Relaxed structures: P63/mmc WB2(0001) on Fm-3m Au(110)

8 cells of WB2(0001) on 5 of Au(110), with [11-20] along [1-10]; the film is strained by −1.3% and −3.3% in the plane and +1.4% along its normal. The learned potential PET-MAD placed the film on the substrate, for up to three pairs of terminations. DFT then relaxed up to 6 Å on each side of the interface, with the rest of the substrate held and the rest of the film rigid, and the same atoms of each slab alone.

The interface (40 Au, 64 B and 32 W atoms), relaxed in r2SCAN+rVV10:
136
Lattice="2.9074 0 0 0 20.5581 0 0 0 38.4" pbc="T T F"
Au 1.46 2.052 6.789
Au 1.46 6.164 6.789
Au 1.46 10.275 6.789
Au 1.46 14.387 6.789
Au 1.46 18.499 6.789
Au 0.004 4.108 8.047
Au 0.004 8.22 8.047
Au 0.004 12.331 8.047
Au 0.004 16.443 8.047
Au 0.004 20.554 8.047
Au 1.458 2.054 9.631
Au 1.458 6.166 9.631
Au 1.458 10.278 9.631
Au 1.458 14.389 9.631
Au 1.458 18.501 9.631
Au 0.002 0.001 11.046
Au 0.002 4.112 11.046
Au 0.002 8.224 11.046
Au 0.002 12.336 11.046
Au 0.002 16.447 11.046
Au 1.453 6.15 12.317
Au 1.451 18.506 12.425
Au 1.462 2.068 12.466
Au 1.454 10.285 12.527
Au 1.457 14.327 12.609
Au 0.013 8 14.022
Au 0.013 0.226 14.095
Au 0.002 12.372 14.113
Au 0.007 16.252 14.057
Au 0.014 3.15 14.6
Au 1.475 5.653 14.875
Au 1.47 18.527 15.134
Au 1.47 9.996 15.33
Au 1.473 14.306 16.668
Au 0.018 16.826 16.843
Au 1.471 2.187 16.867
Au 1.472 7.669 16.897
Au 0.018 11.801 16.87
Au 0.017 20.177 16.909
Au 0.019 4.782 17.023
W 1.471 0.538 19.126
W 0.019 3.092 19.146
W 1.472 5.746 19.129
W 0.018 8.336 19.136
W 1.472 10.829 19.11
W 0.019 13.465 19.095
W 1.472 15.986 19.105
W 0.019 18.516 19.136
B 0.018 4.833 20.641
B 1.472 12.549 20.62
B 1.472 2.256 20.66
B 1.472 7.421 20.655
B 0.018 9.988 20.671
B 0.018 15.118 20.658
B 1.472 17.68 20.655
B 0.018 20.244 20.656
B 0.018 13.41 21.245
B 1.472 0.548 21.282
B 0.018 3.13 21.282
B 1.472 5.712 21.272
B 0.018 8.288 21.288
B 1.472 10.859 21.261
B 1.472 15.977 21.272
B 0.018 18.541 21.273
W 1.472 2.257 22.906
W 0.018 4.84 22.9
W 1.472 7.41 22.901
W 0.018 9.984 22.895
W 1.472 12.549 22.88
W 0.018 15.113 22.882
W 1.472 17.675 22.895
W 0.018 20.252 22.9
B 1.472 0.55 24.529
B 0.018 1.411 24.529
B 0.018 3.12 24.529
B 1.472 3.981 24.529
B 1.472 5.69 24.529
B 0.018 6.551 24.529
B 0.018 8.259 24.529
B 1.472 9.121 24.529
B 1.472 10.829 24.529
B 0.018 11.69 24.529
B 0.018 13.399 24.529
B 1.472 14.26 24.529
B 1.472 15.969 24.529
B 0.018 16.83 24.529
B 0.018 18.538 24.529
B 1.472 19.4 24.529
W 1.472 2.268 26.168
W 0.018 4.837 26.168
W 1.472 7.407 26.168
W 0.018 9.977 26.168
W 1.472 12.546 26.168
W 0.018 15.116 26.168
W 1.472 17.686 26.168
W 0.018 20.256 26.168
B 1.471 0.564 27.733
B 0.018 3.133 27.733
B 1.471 5.703 27.733
B 0.018 8.273 27.733
B 1.471 10.843 27.733
B 0.018 13.412 27.733
B 1.471 15.982 27.733
B 0.018 18.552 27.733
B 1.472 2.266 28.375
B 0.019 4.836 28.375
B 1.472 7.406 28.375
B 0.019 9.975 28.375
B 1.472 12.545 28.375
B 0.019 15.115 28.375
B 1.472 17.685 28.375
B 0.019 20.254 28.375
W 1.474 0.568 29.979
W 0.02 3.138 29.979
W 1.474 5.707 29.979
W 0.02 8.277 29.979
W 1.474 10.847 29.979
W 0.02 13.417 29.979
W 1.474 15.986 29.979
W 0.02 18.556 29.979
B 0.019 1.421 31.587
B 1.472 2.285 31.594
B 1.473 3.99 31.587
B 0.018 4.855 31.594
B 0.019 6.56 31.587
B 1.472 7.425 31.594
B 1.473 9.13 31.587
B 0.018 9.994 31.594
B 0.019 11.7 31.587
B 1.472 12.564 31.594
B 1.473 14.269 31.587
B 0.018 15.134 31.594
B 0.019 16.839 31.587
B 1.472 17.704 31.594
B 1.473 19.409 31.587
B 0.018 20.273 31.594

The strained slab of P63/mmc WB2(0001) alone (64 B and 32 W atoms), relaxed in r2SCAN+rVV10:
96
Lattice="2.9074 0 0 0 20.5581 0 0 0 25.6" pbc="T T F"
W 1.473 0.56 6.557
W 0.019 3.13 6.557
W 1.473 5.7 6.557
W 0.019 8.27 6.557
W 1.473 10.839 6.557
W 0.019 13.409 6.557
W 1.473 15.979 6.557
W 0.019 18.549 6.557
B 1.473 2.257 8.067
B 0.019 4.827 8.067
B 1.473 7.397 8.067
B 0.019 9.966 8.067
B 1.473 12.536 8.067
B 0.019 15.106 8.067
B 1.473 17.676 8.067
B 0.019 20.245 8.067
B 1.473 0.552 8.689
B 0.019 3.122 8.689
B 1.473 5.692 8.689
B 0.019 8.261 8.689
B 1.473 10.831 8.689
B 0.019 13.401 8.689
B 1.473 15.971 8.689
B 0.019 18.54 8.689
W 1.473 2.256 10.311
W 0.019 4.826 10.311
W 1.473 7.395 10.311
W 0.019 9.965 10.311
W 1.473 12.535 10.311
W 0.019 15.105 10.311
W 1.473 17.674 10.311
W 0.019 20.244 10.311
B 1.473 0.542 11.946
B 0.019 1.403 11.946
B 0.019 3.111 11.946
B 1.473 3.972 11.946
B 1.473 5.681 11.946
B 0.019 6.542 11.946
B 0.019 8.251 11.946
B 1.473 9.112 11.946
B 1.473 10.821 11.946
B 0.019 11.682 11.946
B 0.019 13.39 11.946
B 1.473 14.251 11.946
B 1.473 15.96 11.946
B 0.019 16.821 11.946
B 0.019 18.53 11.946
B 1.473 19.391 11.946
W 1.473 2.259 13.585
W 0.019 4.829 13.585
W 1.473 7.398 13.585
W 0.019 9.968 13.585
W 1.473 12.538 13.585
W 0.019 15.108 13.585
W 1.473 17.677 13.585
W 0.019 20.247 13.585
B 1.473 0.555 15.15
B 0.019 3.125 15.15
B 1.473 5.695 15.15
B 0.019 8.264 15.15
B 1.473 10.834 15.15
B 0.019 13.404 15.15
B 1.473 15.973 15.15
B 0.019 18.543 15.15
B 1.474 2.257 15.793
B 0.02 4.827 15.793
B 1.474 7.397 15.793
B 0.02 9.967 15.793
B 1.474 12.536 15.793
B 0.02 15.106 15.793
B 1.474 17.676 15.793
B 0.02 20.246 15.793
W 1.475 0.559 17.397
W 0.021 3.129 17.397
W 1.475 5.699 17.397
W 0.021 8.269 17.397
W 1.475 10.838 17.397
W 0.021 13.408 17.397
W 1.475 15.978 17.397
W 0.021 18.548 17.397
B 0.02 1.412 19.004
B 1.474 2.276 19.012
B 1.474 3.982 19.004
B 0.02 4.846 19.012
B 0.02 6.551 19.004
B 1.474 7.416 19.012
B 1.474 9.121 19.004
B 0.02 9.986 19.012
B 0.02 11.691 19.004
B 1.474 12.555 19.012
B 1.474 14.261 19.004
B 0.02 15.125 19.012
B 0.02 16.831 19.004
B 1.474 17.695 19.012
B 1.474 19.4 19.004
B 0.02 20.265 19.012
